Relaxed structures: P-4m2 AlInP2(001) [zincblende (100)] on Pca21 CoAsS(010)

2 cells of AlInP2(001) on 1 of CoAsS(010), with [110] along [001]; the film is strained by −2.0% and −2.1% in the plane and +2.2% along its normal. The learned potential PET-MAD placed the film on the substrate, for up to three pairs of terminations. DFT then relaxed up to 6 Å on each side of the interface, with the rest of the substrate held and the rest of the film rigid, and the same atoms of each slab alone.

The interface (8 Al, 16 As, 16 Co, 8 In, 16 P and 16 S atoms), relaxed in r2SCAN+rVV10:
80
Lattice="5.5386 0 0 0 5.544 0 0 0 57.6" pbc="T T F"
S 0.743 3.475 7.175
S 3.513 4.838 7.174
Co 2.736 2.874 7.853
Co 5.507 5.437 7.854
As 2.103 0.671 8.363
As 4.87 2.096 8.363
As 2.1 3.445 9.926
As 4.869 4.868 9.926
Co 2.765 0.044 10.625
Co 5.533 2.726 10.625
S 0.677 0.662 11.216
S 3.446 2.109 11.217
S 0.666 3.426 12.667
S 3.435 4.89 12.667
Co 2.772 2.801 13.278
Co 0.003 5.515 13.278
As 2.119 0.664 13.996
As 4.888 2.108 13.996
As 2.119 3.436 15.441
As 4.888 4.88 15.441
Co 2.772 0.029 16.159
Co 0.003 2.743 16.159
S 0.666 0.654 16.77
S 3.435 2.118 16.77
S 0.666 3.426 18.217
S 3.435 4.89 18.217
Co 2.772 2.801 18.828
Co 0.003 5.515 18.828
As 2.119 0.664 19.546
As 4.888 2.108 19.546
As 2.119 3.436 20.991
As 4.888 4.88 20.991
Co 2.772 0.029 21.709
Co 0.003 2.743 21.709
S 0.666 0.654 22.32
S 3.435 2.118 22.32
S 0.661 3.424 23.763
S 3.441 4.891 23.766
Co 2.769 2.811 24.359
Co 5.535 5.503 24.387
As 2.108 0.665 25.081
As 4.887 2.104 25.099
As 2.101 3.465 26.509
As 4.889 4.871 26.609
Co 2.775 0.113 27.236
Co 5.511 2.699 27.285
S 0.715 0.654 27.818
S 3.444 2.175 27.794
In 2.044 4.116 29.322
P 3.59 0.315 29.926
P 0.219 2.679 29.866
Al 1.84 1.414 31.182
Al 4.654 4.227 31.288
P 0.506 0.056 32.601
P 3.212 2.821 32.558
In 4.619 1.449 34.147
In 1.873 4.202 34.173
P 3.246 0.053 35.738
P 0.477 2.825 35.738
Al 1.861 1.438 37.065
Al 4.631 4.21 37.065
P 0.473 0.055 38.391
P 3.243 2.827 38.391
In 4.629 1.441 39.972
In 1.86 4.213 39.972
P 3.246 0.053 41.551
P 0.477 2.825 41.551
Al 1.861 1.438 42.878
Al 4.631 4.21 42.878
P 0.473 0.055 44.203
P 3.243 2.827 44.203
In 4.629 1.441 45.784
In 1.86 4.213 45.784
P 3.26 0.067 47.359
P 0.463 2.812 47.356
Al 1.862 1.442 48.71
Al 4.633 4.212 48.709
P 2.974 3.103 50.094
P 0.749 5.331 50.096
In 4.622 1.437 50.432

The strained slab of P-4m2 AlInP2(001) [zincblende (100)] alone (8 Al, 8 In and 16 P atoms), relaxed in r2SCAN+rVV10:
32
Lattice="5.5386 0 0 0 5.544 0 0 0 34.56" pbc="T T F"
In 1.857 4.215 6.777
P 3.509 0.324 7.161
P 0.204 2.563 7.161
Al 1.856 1.444 8.553
Al 4.626 4.215 8.553
P 0.485 0.044 9.895
P 3.228 2.842 9.895
In 4.624 1.441 11.463
In 1.855 4.213 11.487
P 3.242 0.053 13.054
P 0.472 2.825 13.054
Al 1.857 1.437 14.382
Al 4.627 4.209 14.382
P 0.469 0.054 15.707
P 3.239 2.826 15.707
In 4.625 1.441 17.288
In 1.855 4.213 17.288
P 3.242 0.053 18.867
P 0.472 2.825 18.867
Al 1.857 1.437 20.194
Al 4.627 4.209 20.194
P 0.469 0.054 21.52
P 3.239 2.826 21.52
In 4.625 1.441 23.101
In 1.855 4.213 23.101
P 3.256 0.066 24.675
P 0.458 2.812 24.672
Al 1.858 1.442 26.026
Al 4.629 4.212 26.025
P 2.97 3.102 27.41
P 0.745 5.331 27.413
In 4.617 1.436 27.748
